Relaxed surfaces of N4B6O3 (P-62m)

Miller indices refer to the conventional cell with roughly a = 8.7 Å, c = 6.5 Å. A slab's termination, or an adsorbate's site, needn't be the most stable one. Unless it was free, the lattice is the bulk crystal's, which may come from another functional.

A (0001) slab (36 B, 24 N and 18 O atoms), relaxed in r2SCAN with the first 39 atoms held:
78
Lattice="8.6718 0 0 -4.3359 7.51 0 0 0 22.8712" pbc="T T F"
O 3.246 0 9.82
B 3.815 1.235 9.82
O 5.175 1.416 9.82
O 2.974 2.32 9.82
B 5.695 2.687 9.82
O -1.623 2.811 9.82
B 3.497 3.588 9.82
O 0.522 3.736 9.82
O 4.858 3.774 9.82
B -0.838 3.922 9.82
O 2.713 4.699 9.82
B 1.359 4.823 9.82
O -1.362 5.19 9.82
O 0.84 6.094 9.82
B -0.521 6.275 9.82
N 1.445 0 13.051
B 2.883 0 13.051
N 5.782 0 13.051
B 7.228 0 13.051
B 5.062 1.247 13.051
N -0.722 1.251 13.051
B 0.722 1.25 13.051
N 3.614 1.251 13.051
B -1.442 2.497 13.051
N 1.445 2.503 13.051
B 2.885 2.503 13.051
N 5.781 2.504 13.051
B 0.725 3.75 13.051
N -0.723 3.755 13.051
N 3.613 3.755 13.051
B 5.061 3.76 13.051
N -2.891 5.007 13.051
B -1.451 5.007 13.051
N 1.445 5.006 13.051
B 2.894 5.013 13.051
B -3.614 6.26 13.051
N -0.722 6.259 13.051
B 0.726 6.263 13.051
N 3.614 6.259 13.051
N 1.445 0 6.59
B 2.887 0 6.604
N 5.781 0 6.583
B 7.227 0 6.594
B 5.06 1.249 6.599
N -0.723 1.251 6.59
B 0.722 1.251 6.594
N 3.614 1.251 6.61
B -1.443 2.5 6.604
N 1.445 2.503 6.583
B 2.888 2.503 6.599
N 5.781 2.504 6.61
N -0.723 3.755 6.61
B 0.724 3.752 6.599
N 3.613 3.755 6.61
B 5.06 3.758 6.599
N -2.891 5.007 6.583
B -1.448 5.007 6.599
N 1.445 5.006 6.61
B 2.893 5.01 6.604
B -3.614 6.259 6.594
N -0.722 6.259 6.61
B 0.724 6.261 6.599
N 3.613 6.259 6.59
O 3.249 0 16.27
B 3.817 1.234 16.272
O 5.176 1.417 16.281
O 2.975 2.319 16.281
B 5.695 2.688 16.272
O -1.624 2.814 16.27
B 3.497 3.588 16.272
O 0.521 3.736 16.281
O 4.857 3.774 16.281
B -0.839 3.922 16.272
O 2.712 4.696 16.27
B 1.359 4.822 16.272
O -1.361 5.191 16.281
O 0.84 6.093 16.281
B -0.519 6.276 16.272

A (10-12) slab (72 B, 48 N and 36 O atoms), relaxed in r2SCAN:
156
Lattice="8.6718 0 0 0 16.3506 0 0 0 25.0653" pbc="T T F"
O 7.449 15.294 6.286
B 7.401 14.145 6.673
B 0.467 5.843 6.932
N 7.923 6.222 6.942
O 2.702 13.813 6.968
N 1.483 4.927 7.149
O 7.32 12.905 7.097
B 1.806 13.025 7.195
B 2.771 4.6 7.314
B 7.118 5.025 7.321
N 5.732 4.994 7.393
B 8.198 11.935 7.529
O 0.885 12.132 7.451
B 0.673 3.665 7.668
N 3.655 3.673 7.659
B 5.155 3.781 7.699
N 7.944 3.762 7.679
O 7.67 10.796 7.994
N 1.454 2.535 8.081
B 2.895 2.49 8.111
N 5.805 2.546 8.113
B 7.241 2.567 8.128
O 0.911 9.459 8.516
B 8.223 9.641 8.5
B 0.726 1.373 8.58
N 3.633 1.373 8.582
B 5.091 1.393 8.576
N 7.968 1.4 8.591
O 7.375 8.699 8.991
N 1.463 0.23 9.058
B 2.905 0.222 9.073
N 5.801 0.246 9.088
B 7.245 0.247 9.067
O 2.771 8.159 9.092
B 1.422 8.31 9.085
B 7.884 7.518 9.484
B 3.571 7.154 9.552
O 0.58 7.36 9.59
O 4.914 7.381 9.594
B 0.741 15.443 9.566
B 5.078 15.445 9.576
N 7.967 15.445 9.573
N 3.633 15.456 9.609
O 3.057 5.935 9.946
B 5.759 6.373 9.988
O 7.11 6.523 9.983
N 1.464 14.297 10.072
B 2.916 14.294 10.073
N 5.801 14.291 10.052
B 7.24 14.298 10.065
B 3.903 4.992 10.499
O 5.246 5.222 10.552
B 0.746 13.146 10.566
N 3.633 13.143 10.552
B 5.077 13.144 10.554
N 7.969 13.146 10.555
O 3.332 3.843 10.968
N 1.466 11.996 11.044
B 2.913 11.996 11.049
N 5.801 11.999 11.051
B 7.239 12 11.056
B 3.881 2.714 11.497
N 3.634 10.848 11.539
B 0.746 10.853 11.544
B 5.078 10.852 11.547
O 5.238 2.537 11.596
N 7.97 10.856 11.554
O 3.024 1.726 11.93
N 1.466 9.694 12.021
B 2.914 9.703 12.028
B 7.241 9.707 12.049
B 5.739 1.363 12.107
N 5.802 9.709 12.051
O 7.088 1.223 12.171
B 3.532 0.557 12.447
O 0.554 0.383 12.529
O 4.89 0.377 12.537
B 0.744 8.548 12.527
N 3.633 8.55 12.523
B 5.08 8.563 12.538
N 7.969 8.561 12.542
B 7.868 0.203 12.618
O 2.752 15.888 12.894
N 1.466 7.402 13.014
B 2.905 7.403 13.016
N 5.802 7.416 13.044
B 7.25 7.407 13.037
B 1.403 15.748 12.958
O 7.36 15.385 13.135
B 0.742 6.259 13.518
N 3.634 6.255 13.511
B 5.082 6.258 13.521
N 7.97 6.262 13.526
O 0.902 14.574 13.47
B 8.217 14.397 13.568
N 1.465 5.111 14.014
B 2.903 5.111 14.009
N 5.802 5.115 14.021
B 7.249 5.114 14.016
O 7.668 13.267 14.097
B 0.741 3.966 14.511
N 3.634 3.964 14.511
B 5.082 3.965 14.499
N 7.969 3.968 14.514
O 0.91 11.889 14.513
B 8.239 12.119 14.567
N 1.465 2.82 15.013
B 2.904 2.812 15
N 5.8 2.813 14.993
B 7.252 2.816 14.992
O 2.774 10.588 15.082
B 1.423 10.737 15.077
O 7.393 11.176 15.119
B 0.742 1.665 15.489
N 3.632 1.665 15.492
B 5.077 1.667 15.499
N 7.969 1.655 15.456
O 0.578 9.73 15.472
O 4.916 9.751 15.475
B 7.907 9.957 15.513
B 3.548 9.593 15.581
N 1.465 0.514 15.978
B 2.909 0.513 15.998
N 5.798 0.53 16.007
B 7.241 0.538 15.992
B 5.758 8.801 15.98
O 7.107 8.952 15.974
O 3.039 8.412 16.074
O 5.246 7.652 16.55
B 0.755 15.717 16.489
N 3.632 15.71 16.475
B 5.062 15.738 16.485
N 7.969 15.737 16.483
B 3.888 7.469 16.565
B 2.905 14.543 16.937
N 1.469 14.564 16.952
N 5.79 14.575 16.984
B 7.231 14.621 16.954
O 3.334 6.315 17.071
B 0.819 13.329 17.366
N 3.608 13.349 17.386
B 5.009 13.445 17.398
N 7.991 13.438 17.406
B 3.862 5.176 17.537
O 5.221 4.979 17.614
N 1.396 12.117 17.672
B 2.782 12.086 17.744
B 7.107 12.51 17.751
B 6.142 4.086 17.87
N 5.819 12.184 17.916
O 2.985 4.205 17.968
O 7.037 3.298 18.097
N 3.587 10.889 18.124
B 4.803 11.267 18.133
B 3.065 2.965 18.392
O 3.113 1.816 18.779

A (10-11) slab (54 B, 36 N and 27 O atoms), relaxed in r2SCAN with the first 39 atoms held:
117
Lattice="8.6718 0 0 4.3359 9.9067 0 0 0 27.2834" pbc="T T F"
O 2.974 4.561 11.488
B 5.062 9.373 11.61
N 7.949 9.376 11.608
B 9.394 9.375 11.608
N 12.286 9.376 11.607
B 5.695 4.283 11.727
O 7.049 4.189 11.808
B 3.497 3.6 12.315
O 4.858 3.459 12.436
O 9.194 3.488 12.411
N 5.782 8.427 12.424
B 7.228 8.427 12.424
N 10.117 8.427 12.424
B 11.555 8.427 12.424
B 7.833 3.347 12.532
O 2.713 2.758 13.039
B 1.359 2.664 13.12
N 3.614 7.478 13.24
B 5.062 7.482 13.237
N 7.949 7.479 13.24
B 9.394 7.479 13.239
O 7.31 2.386 13.359
O 0.84 1.7 13.949
B 8.151 1.563 14.067
B 2.885 6.53 14.056
N 5.781 6.529 14.057
B 7.23 6.534 14.052
N 10.117 6.53 14.056
O 7.582 0.627 14.872
N 3.613 5.581 14.872
B 5.061 5.577 14.876
N 7.948 5.58 14.873
B 9.397 5.584 14.869
B 2.894 4.627 15.693
N 5.781 4.631 15.689
B 7.221 4.631 15.689
N 10.117 4.632 15.688
B 12.487 9.598 15.678
O 5.175 9.461 15.796
O 8.615 8.69 6.3
B 9.832 8.905 6.319
O 11.095 9.125 6.323
N 7.914 5.213 6.656
N 3.589 5.355 6.818
B 9.15 4.945 6.946
O 3.235 0.863 7.05
B 4.821 4.965 6.97
O 4.645 8.87 7.073
B 7.535 9.52 7.135
B 12.013 8.62 7.272
N 5.795 4.183 7.521
B 7.248 4.244 7.475
N 10.135 4.244 7.588
B 2.91 4.334 7.592
O 6.861 8.562 7.872
B 5.556 8.315 7.975
N 7.949 3.256 8.32
O 11.505 7.935 8.325
B 9.394 3.244 8.378
B 5.049 3.253 8.385
N 3.614 3.357 8.432
O 5.082 7.471 8.956
B 2.896 2.315 9.149
B 7.23 2.311 9.143
B 3.745 7.22 9.102
N 1.449 2.312 9.174
N 5.785 2.307 9.169
B 0.728 1.363 9.977
N 3.616 1.394 10.009
B 5.055 1.363 9.99
N 7.95 1.356 9.962
O 3.236 6.334 9.989
N 1.446 0.422 10.801
B 2.896 0.426 10.803
N 5.783 0.406 10.782
B 7.223 0.411 10.784
B 3.813 5.386 10.782
O 5.174 5.25 10.894
O 11.643 8.77 16.381
N 3.613 3.685 16.503
B 5.056 3.682 16.505
N 7.949 3.684 16.501
B 9.397 3.68 16.508
B 5.689 8.491 16.629
O 7.043 8.397 16.748
B 3.491 7.792 17.194
N 1.443 2.737 17.326
B 2.888 2.741 17.316
N 5.778 2.733 17.32
B 7.217 2.729 17.304
O 4.851 7.644 17.305
O 9.184 7.696 17.361
B 7.825 7.565 17.485
O 11.383 6.938 17.91
B 10.034 6.856 18.036
N 3.611 1.797 18.13
B 5.054 1.785 18.138
N 7.946 1.774 18.102
B 9.395 1.776 18.131
O 7.31 6.605 18.331
O 9.519 5.847 18.827
N 1.435 0.815 18.939
B 7.212 0.848 18.916
B 2.877 0.867 18.929
N 5.771 0.833 18.957
B 8.167 5.772 18.988
N 12.287 9.766 19.711
O 7.625 4.822 19.824
B 9.404 9.734 19.775
B 5.068 9.765 19.826
N 7.953 9.815 19.765
B 11.312 9.017 20.317
B 6.971 9.131 20.44
B 8.175 3.828 20.485
N 10.068 8.698 20.51
N 5.734 8.854 20.701
O 8.613 2.864 21.08
